Relaxed structures: P4/nmm CaHBr(001) on I-42d CuInS2(101)

7 cells of CaHBr(001) on 3 of CuInS2(101), with [110] along [010]; the film is strained by +1.2% and −2.2% in the plane and +0.9% along its normal. The learned potential PET-MAD placed the film on the substrate, for up to three pairs of terminations. DFT then relaxed up to 6 Å on each side of the interface, with the rest of the substrate held and the rest of the film rigid, and the same atoms of each slab alone.

The interface (42 Br, 42 Ca, 30 Cu, 42 H, 30 In and 60 S atoms), relaxed in r2SCAN+rVV10:
246
Lattice="5.4971 0 0 -2.7485 18.5831 0 0 0 61.44" pbc="T T F"
S 1.353 5.666 6.797
S -1.396 11.86 6.797
S 1.353 18.055 6.797
S 4.359 3.288 7.998
S 1.611 9.483 7.998
S -1.138 15.677 7.998
In 3.139 1.217 8.082
In 0.39 7.411 8.082
In 3.139 13.605 8.082
In 2.766 5.019 8.662
In 0.017 11.214 8.662
In 2.766 17.408 8.662
S 1.266 0.827 9.58
S 4.014 7.021 9.58
S 1.266 13.215 9.58
Cu -0.103 2.672 9.938
Cu 2.646 8.867 9.938
Cu -0.103 15.061 9.938
S 1.237 4.461 10.582
S -1.512 10.655 10.582
S 1.237 16.85 10.582
Cu 2.767 0.115 11.184
Cu 0.018 6.309 11.184
Cu 2.767 12.504 11.184
S 4.109 1.922 11.693
S 1.36 8.117 11.693
S -1.388 14.311 11.693
In 2.748 3.852 12.441
In 0 10.046 12.441
In 2.748 16.24 12.441
S 4.282 5.705 13.057
S 1.534 11.899 13.057
S -1.215 18.094 13.057
In 0 1.364 13.673
In 2.749 7.559 13.673
In 0 13.753 13.673
S 1.374 3.289 14.432
S -1.374 9.483 14.432
S 1.374 15.677 14.432
Cu 0 5.071 14.905
Cu 2.748 11.266 14.905
Cu 0 17.46 14.905
S 3.963 0.73 15.52
S 1.215 6.925 15.52
S -1.534 13.119 15.52
Cu 2.748 2.584 16.136
Cu 0 8.778 16.136
Cu 2.748 14.973 16.136
S 4.123 4.367 16.609
S 1.374 10.561 16.609
S -1.374 16.755 16.609
In 0 0.096 17.368
In 2.748 6.291 17.368
In 0 12.485 17.368
S 1.534 1.95 17.983
S 4.282 8.144 17.983
S 1.534 14.339 17.983
In 0 3.803 18.599
In 2.748 9.998 18.599
In 0 16.192 18.599
S 1.374 5.728 19.358
S -1.374 11.922 19.358
S 1.374 18.116 19.358
Cu 2.748 1.316 19.831
Cu 0 7.51 19.831
Cu 2.749 13.705 19.831
S 3.963 3.17 20.447
S 1.215 9.364 20.447
S -1.534 15.558 20.447
Cu 2.748 5.023 21.062
Cu 0 11.217 21.062
Cu 2.748 17.412 21.062
S 1.374 0.611 21.535
S 4.123 6.806 21.535
S 1.374 13 21.535
In 0 2.536 22.294
In 2.749 8.73 22.294
In 0 14.924 22.294
S 1.534 4.389 22.91
S -1.215 10.584 22.91
S 1.534 16.778 22.91
In 2.748 0.048 23.526
In 0 6.243 23.526
In 2.748 12.437 23.526
S 4.123 1.972 24.284
S 1.374 8.167 24.284
S -1.374 14.361 24.284
Cu 2.748 3.755 24.757
Cu 0 9.95 24.757
Cu 2.749 16.144 24.757
S 3.963 5.609 25.373
S 1.215 11.803 25.373
S -1.534 17.997 25.373
Cu 0.014 1.278 25.975
Cu 2.755 7.471 25.987
Cu 0.01 13.664 25.98
S 1.389 3.05 26.452
S 4.124 9.25 26.458
S 1.389 15.437 26.457
In -0.006 4.947 27.21
In 2.73 11.145 27.227
In 0.005 17.344 27.208
S 4.252 0.661 27.795
S 1.451 6.873 27.788
S -1.268 13.059 27.794
In 2.673 2.474 28.52
In 2.674 14.882 28.534
In -0.133 8.673 28.558
S 4.019 4.504 29.188
S 1.22 10.722 29.189
S -1.454 16.901 29.198
Cu 0.325 0.449 29.329
Cu 3.016 6.597 29.307
Cu 0.298 12.873 29.335
Cu 0.016 3.235 30.06
Cu 2.698 9.455 30.075
Cu 0.029 15.609 30.052
S 1.522 1.818 30.559
S 4.152 7.989 30.562
S 1.533 14.2 30.575
Br 2.826 5.587 33.44
Br 2.827 10.89 33.425
Br 2.841 0.256 33.495
Br 0.031 2.953 33.516
Br 0.028 13.533 33.542
Br 2.836 16.215 33.46
Br 0.142 8.251 33.582
Ca 0.075 0.269 34.837
Ca 2.818 2.936 34.832
Ca 2.843 8.242 34.845
Ca 2.815 13.548 34.828
Ca 0.074 16.205 34.842
Ca 0.081 5.59 34.851
Ca 0.081 10.895 34.856
H 1.448 1.604 36.114
H 4.195 1.603 36.122
H 1.453 4.259 36.121
H 4.19 4.264 36.125
H 1.472 6.904 36.135
H 4.202 6.908 36.128
H -1.297 9.575 36.129
H 1.474 9.58 36.136
H -1.312 12.216 36.126
H 1.456 12.22 36.122
H -1.309 14.88 36.124
H 1.451 14.879 36.117
H -1.299 17.531 36.124
H 1.455 17.527 36.125
Ca 2.825 0.276 37.413
Ca 0.073 2.93 37.411
Ca 2.829 5.585 37.429
Ca 0.087 8.242 37.408
Ca 2.828 10.897 37.433
Ca 0.072 13.551 37.408
Ca 2.825 16.204 37.419
Br 0.078 0.277 38.736
Br 2.827 2.931 38.736
Br 0.078 5.586 38.736
Br 2.827 8.241 38.736
Br 0.078 10.895 38.736
Br 2.827 13.55 38.736
Br 0.078 16.205 38.736
Br 2.831 0.276 41.426
Br 0.083 2.931 41.426
Br 2.831 5.585 41.426
Br 0.083 8.24 41.426
Br 2.831 10.895 41.426
Br 0.083 13.55 41.426
Br 2.831 16.204 41.426
Ca 0.081 0.275 42.755
Ca 2.83 2.93 42.755
Ca 0.081 5.585 42.755
Ca 2.83 8.239 42.755
Ca 0.081 10.894 42.755
Ca 2.83 13.549 42.755
Ca 0.081 16.203 42.755
H 1.453 1.604 44.056
H 4.203 1.6 44.056
H 1.455 4.254 44.056
H 4.202 4.259 44.056
H 1.453 6.913 44.056
H 4.203 6.909 44.056
H -1.296 9.568 44.056
H 1.455 9.564 44.056
H -1.294 12.219 44.056
H 1.453 12.223 44.056
H -1.296 14.878 44.056
H 1.455 14.873 44.056
H -1.294 17.528 44.056
H 1.453 17.532 44.056
Ca 2.827 0.277 45.356
Ca 0.078 2.931 45.356
Ca 2.827 5.586 45.356
Ca 0.078 8.241 45.356
Ca 2.827 10.896 45.356
Ca 0.078 13.55 45.356
Ca 2.827 16.205 45.356
Br 0.078 0.277 46.684
Br 2.827 2.931 46.684
Br 0.078 5.586 46.684
Br 2.827 8.241 46.684
Br 0.078 10.895 46.684
Br 2.827 13.55 46.684
Br 0.078 16.205 46.684
Br 2.831 0.276 49.375
Br 0.083 2.931 49.375
Br 2.831 5.585 49.375
Br 0.083 8.24 49.375
Br 2.831 10.895 49.375
Br 0.083 13.55 49.375
Br 2.831 16.204 49.375
Ca 0.072 0.277 50.691
Ca 2.821 2.931 50.691
Ca 0.072 5.586 50.691
Ca 2.821 8.241 50.691
Ca 0.072 10.896 50.691
Ca 2.821 13.55 50.691
Ca 0.072 16.205 50.691
H 1.45 1.606 51.989
H 4.196 1.601 51.99
H 1.447 4.256 51.99
H 4.199 4.261 51.989
H 1.45 6.915 51.989
H 4.196 6.911 51.99
H -1.298 9.57 51.989
H 1.447 9.565 51.99
H -1.301 12.22 51.99
H 1.451 12.225 51.989
H -1.298 14.879 51.989
H 1.447 14.875 51.99
H -1.301 17.529 51.99
H 1.451 17.534 51.989
Ca 2.824 0.28 53.282
Ca 0.076 2.935 53.282
Ca 2.824 5.59 53.282
Ca 0.076 8.244 53.282
Ca 2.824 10.899 53.282
Ca 0.076 13.554 53.282
Ca 2.824 16.208 53.282
Br 0.077 0.281 54.651
Br 2.825 2.936 54.651
Br 0.077 5.59 54.651
Br 2.825 8.245 54.651
Br 0.077 10.9 54.651
Br 2.825 13.555 54.651
Br 0.077 16.209 54.651

The strained slab of P4/nmm CaHBr(001) alone (42 Br, 42 Ca and 42 H atoms), relaxed in r2SCAN+rVV10:
126
Lattice="5.4971 0 0 -2.7485 18.5831 0 0 0 34.56" pbc="T T F"
Br 2.83 0.279 6.684
Br 0.082 2.934 6.684
Br 2.83 5.588 6.684
Br 0.082 8.243 6.684
Br 2.83 10.898 6.684
Br 0.082 13.553 6.684
Br 2.83 16.207 6.684
Ca 0.08 0.279 8.049
Ca 2.829 2.934 8.049
Ca 0.08 5.588 8.049
Ca 2.829 8.243 8.049
Ca 0.08 10.898 8.049
Ca 2.829 13.553 8.049
Ca 0.08 16.207 8.049
H 1.454 1.604 9.343
H 4.203 1.602 9.344
H 1.455 4.257 9.344
H 4.202 4.258 9.343
H 1.454 6.913 9.343
H 4.203 6.912 9.344
H -1.295 9.568 9.343
H 1.455 9.567 9.344
H -1.294 12.221 9.344
H 1.454 12.222 9.343
H -1.295 14.877 9.343
H 1.455 14.876 9.344
H -1.294 17.531 9.344
H 1.454 17.532 9.343
Ca 2.829 0.277 10.643
Ca 0.08 2.931 10.643
Ca 2.829 5.586 10.643
Ca 0.08 8.241 10.643
Ca 2.829 10.896 10.643
Ca 0.08 13.55 10.643
Ca 2.829 16.205 10.643
Br 0.083 0.275 11.962
Br 2.831 2.93 11.962
Br 0.083 5.585 11.962
Br 2.831 8.239 11.962
Br 0.083 10.894 11.962
Br 2.831 13.549 11.962
Br 0.083 16.204 11.962
Br 2.836 0.275 14.652
Br 0.087 2.929 14.652
Br 2.836 5.584 14.652
Br 0.087 8.239 14.652
Br 2.836 10.894 14.652
Br 0.087 13.548 14.652
Br 2.836 16.203 14.652
Ca 0.086 0.274 15.981
Ca 2.834 2.929 15.981
Ca 0.086 5.583 15.981
Ca 2.834 8.238 15.981
Ca 0.086 10.893 15.981
Ca 2.834 13.547 15.981
Ca 0.086 16.202 15.981
H 1.458 1.603 17.282
H 4.208 1.598 17.282
H 1.459 4.253 17.282
H 4.206 4.258 17.282
H 1.458 6.912 17.282
H 4.208 6.908 17.282
H -1.291 9.567 17.282
H 1.459 9.562 17.282
H -1.289 12.217 17.282
H 1.458 12.222 17.282
H -1.291 14.876 17.282
H 1.459 14.872 17.282
H -1.289 17.527 17.282
H 1.458 17.531 17.282
Ca 2.831 0.276 18.582
Ca 0.083 2.93 18.582
Ca 2.831 5.585 18.582
Ca 0.083 8.24 18.582
Ca 2.831 10.894 18.582
Ca 0.083 13.549 18.582
Ca 2.831 16.204 18.582
Br 0.083 0.275 19.91
Br 2.831 2.93 19.91
Br 0.083 5.585 19.91
Br 2.831 8.239 19.91
Br 0.083 10.894 19.91
Br 2.831 13.549 19.91
Br 0.083 16.204 19.91
Br 2.836 0.275 22.601
Br 0.087 2.929 22.601
Br 2.836 5.584 22.601
Br 0.087 8.239 22.601
Br 2.836 10.894 22.601
Br 0.087 13.548 22.601
Br 2.836 16.203 22.601
Ca 0.077 0.275 23.917
Ca 2.825 2.93 23.917
Ca 0.077 5.585 23.917
Ca 2.825 8.24 23.917
Ca 0.077 10.894 23.917
Ca 2.825 13.549 23.917
Ca 0.077 16.204 23.917
H 1.455 1.605 25.216
H 4.2 1.6 25.216
H 1.452 4.255 25.216
H 4.204 4.259 25.216
H 1.455 6.914 25.216
H 4.201 6.909 25.216
H -1.293 9.569 25.216
H 1.452 9.564 25.216
H -1.297 12.219 25.216
H 1.455 12.223 25.216
H -1.293 14.878 25.216
H 1.452 14.874 25.216
H -1.297 17.528 25.216
H 1.455 17.533 25.216
Ca 2.829 0.279 26.508
Ca 0.08 2.934 26.508
Ca 2.829 5.588 26.508
Ca 0.08 8.243 26.508
Ca 2.829 10.898 26.508
Ca 0.08 13.553 26.508
Ca 2.829 16.207 26.508
Br 0.081 0.28 27.876
Br 2.83 2.934 27.876
Br 0.081 5.589 27.876
Br 2.83 8.244 27.876
Br 0.081 10.899 27.876
Br 2.83 13.553 27.876
Br 0.081 16.208 27.876

The interface (42 Br, 42 Ca, 30 Cu, 42 H, 30 In and 60 S atoms), relaxed in r2SCAN+rVV10:
246
Lattice="5.4971 0 0 -2.7485 18.5831 0 0 0 61.44" pbc="T T F"
S 1.465 2.058 6.784
S 4.213 8.253 6.784
S 1.465 14.447 6.784
Cu -0.006 0.662 7.42
Cu 2.743 6.857 7.42
Cu -0.006 13.051 7.42
Cu 0.31 3.42 8.072
Cu 3.058 9.614 8.072
Cu 0.31 15.809 8.072
S 1.242 5.568 8.251
S -1.507 11.762 8.251
S 1.242 17.957 8.251
In 2.645 1.441 8.832
In -0.104 7.635 8.832
In 2.645 13.829 8.832
S 4.224 3.237 9.615
S 1.476 9.432 9.615
S -1.273 15.626 9.615
In 2.75 5.154 10.2
In 0.001 11.348 10.2
In 2.75 17.543 10.2
S 1.394 0.859 10.939
S 4.143 7.053 10.939
S 1.394 13.247 10.939
Cu 0.013 2.629 11.422
Cu 2.761 8.823 11.422
Cu 0.013 15.018 11.422
S 1.215 4.486 12.033
S -1.534 10.68 12.033
S 1.215 16.874 12.033
Cu 2.748 0.145 12.649
Cu 0 6.339 12.649
Cu 2.748 12.533 12.649
S 4.123 1.927 13.122
S 1.374 8.122 13.122
S -1.374 14.316 13.122
In 2.748 3.852 13.881
In 0 10.046 13.881
In 2.748 16.24 13.881
S 4.282 5.705 14.497
S 1.534 11.899 14.497
S -1.215 18.094 14.497
In 0 1.364 15.112
In 2.749 7.559 15.112
In 0 13.753 15.112
S 1.374 3.289 15.871
S -1.374 9.483 15.871
S 1.374 15.677 15.871
Cu 0 5.071 16.344
Cu 2.748 11.266 16.344
Cu 0 17.46 16.344
S 3.963 0.73 16.96
S 1.215 6.925 16.96
S -1.534 13.119 16.96
Cu 2.748 2.584 17.576
Cu 0 8.778 17.576
Cu 2.748 14.973 17.576
S 4.123 4.367 18.048
S 1.374 10.561 18.048
S -1.374 16.755 18.048
In 0 0.096 18.807
In 2.748 6.291 18.807
In 0 12.485 18.807
S 1.534 1.95 19.423
S 4.282 8.144 19.423
S 1.534 14.339 19.423
In 0 3.803 20.039
In 2.748 9.998 20.039
In 0 16.192 20.039
S 1.374 5.728 20.797
S -1.374 11.922 20.797
S 1.374 18.116 20.797
Cu 2.748 1.316 21.27
Cu 0 7.51 21.27
Cu 2.749 13.705 21.27
S 3.963 3.17 21.886
S 1.215 9.364 21.886
S -1.534 15.558 21.886
Cu 2.748 5.023 22.502
Cu 0 11.217 22.502
Cu 2.748 17.412 22.502
S 1.374 0.611 22.975
S 4.123 6.806 22.975
S 1.374 13 22.975
In 0 2.536 23.733
In 2.749 8.73 23.733
In 0 14.924 23.733
S 1.534 4.389 24.349
S -1.215 10.584 24.349
S 1.534 16.778 24.349
In 2.748 0.048 24.965
In 0 6.243 24.965
In 2.748 12.437 24.965
S 4.101 1.984 25.716
S 1.373 8.165 25.729
S -1.392 14.363 25.72
Cu 2.736 3.785 26.231
Cu -0.002 9.962 26.22
Cu 2.729 16.158 26.226
S 3.981 5.628 26.826
S 1.248 11.802 26.824
S -1.535 18.013 26.794
Cu -0.104 1.205 27.467
Cu 2.663 7.411 27.498
Cu -0.092 13.572 27.458
S 1.241 3.069 27.826
S 1.233 15.442 27.818
S 4.046 9.251 27.861
In 0.008 5.08 28.748
In 2.808 11.277 28.726
In -0.008 17.46 28.707
In 3.087 2.654 29.345
In 3.084 15.04 29.337
S 4.333 0.598 29.395
S 1.618 6.799 29.437
In 0.411 8.884 29.389
S -1.115 13.017 29.422
S -1.54 16.903 30.499
S 4.101 4.392 30.597
S 1.389 10.68 30.595
Br 2.248 13.741 33.413
Br 4.998 0.434 33.47
Br 2.226 3.09 33.451
Br -0.482 5.8 33.549
Br 2.242 8.39 33.488
Br -0.548 11.061 33.502
Br -0.458 16.364 33.636
Ca 4.992 3.097 34.819
Ca 2.233 11.065 34.814
Ca 2.25 0.453 34.863
Ca 2.246 5.761 34.851
Ca -0.509 8.419 34.874
Ca -0.504 13.71 34.855
Ca 2.257 16.375 34.878
H 0.867 1.781 36.125
H 3.621 1.784 36.123
H 0.872 4.42 36.123
H 3.617 4.42 36.118
H 0.875 7.089 36.147
H 3.613 7.087 36.145
H 0.87 9.746 36.129
H 3.603 9.744 36.133
H 0.874 12.389 36.117
H 3.602 12.393 36.121
H -1.883 15.028 36.144
H 0.888 15.025 36.148
H -1.878 17.714 36.149
H 0.886 17.716 36.153
Ca 4.995 0.453 37.435
Ca 2.243 3.103 37.427
Ca -0.504 5.753 37.418
Ca 2.241 8.414 37.432
Ca -0.51 11.067 37.42
Ca 2.244 13.714 37.441
Ca -0.498 16.373 37.415
Br 2.244 0.447 38.744
Br 4.993 3.101 38.744
Br 2.244 5.756 38.744
Br -0.504 8.411 38.744
Br 2.244 11.066 38.744
Br -0.504 13.72 38.744
Br 2.244 16.375 38.744
Br 4.997 0.446 41.434
Br 2.249 3.101 41.434
Br -0.5 5.756 41.434
Br 2.249 8.41 41.434
Br -0.5 11.065 41.434
Br 2.249 13.72 41.434
Br -0.5 16.375 41.434
Ca 2.247 0.445 42.764
Ca 4.996 3.1 42.764
Ca 2.247 5.755 42.764
Ca -0.501 8.409 42.764
Ca 2.247 11.064 42.764
Ca -0.501 13.719 42.764
Ca 2.247 16.374 42.764
H 0.872 1.77 44.064
H 3.619 1.774 44.064
H 0.871 4.429 44.064
H 3.621 4.425 44.064
H 0.872 7.079 44.064
H 3.619 7.084 44.064
H 0.871 9.738 44.064
H 3.621 9.734 44.064
H 0.872 12.389 44.064
H 3.619 12.393 44.064
H -1.876 15.043 44.064
H 0.871 15.048 44.064
H -1.878 17.703 44.064
H 0.872 17.698 44.064
Ca 4.993 0.447 45.364
Ca 2.244 3.102 45.364
Ca -0.504 5.756 45.364
Ca 2.244 8.411 45.364
Ca -0.504 11.066 45.364
Ca 2.244 13.72 45.364
Ca -0.504 16.375 45.364
Br 2.244 0.447 46.693
Br 4.993 3.101 46.693
Br 2.244 5.756 46.693
Br -0.504 8.411 46.693
Br 2.244 11.066 46.693
Br -0.504 13.72 46.693
Br 2.244 16.375 46.693
Br 4.997 0.446 49.383
Br 2.249 3.101 49.383
Br -0.5 5.756 49.383
Br 2.249 8.41 49.383
Br -0.5 11.065 49.383
Br 2.249 13.72 49.383
Br -0.5 16.375 49.383
Ca 2.239 0.447 50.699
Ca 4.987 3.102 50.699
Ca 2.239 5.756 50.699
Ca -0.51 8.411 50.699
Ca 2.239 11.066 50.699
Ca -0.51 13.72 50.699
Ca 2.239 16.375 50.699
H 0.865 1.771 51.999
H 3.617 1.776 51.998
H 0.868 4.431 51.998
H 3.614 4.426 51.999
H 0.865 7.081 51.999
H 3.617 7.085 51.998
H 0.868 9.74 51.998
H 3.614 9.736 51.999
H 0.865 12.39 51.999
H 3.617 12.395 51.998
H -1.883 15.045 51.999
H 0.868 15.05 51.998
H -1.88 17.704 51.998
H 0.865 17.7 51.999
Ca 4.99 0.45 53.291
Ca 2.242 3.105 53.291
Ca -0.507 5.76 53.291
Ca 2.242 8.415 53.291
Ca -0.507 11.069 53.291
Ca 2.242 13.724 53.291
Ca -0.507 16.379 53.291
Br 2.243 0.451 54.659
Br 4.991 3.106 54.659
Br 2.243 5.761 54.659
Br -0.506 8.415 54.659
Br 2.243 11.07 54.659
Br -0.506 13.725 54.659
Br 2.243 16.38 54.659
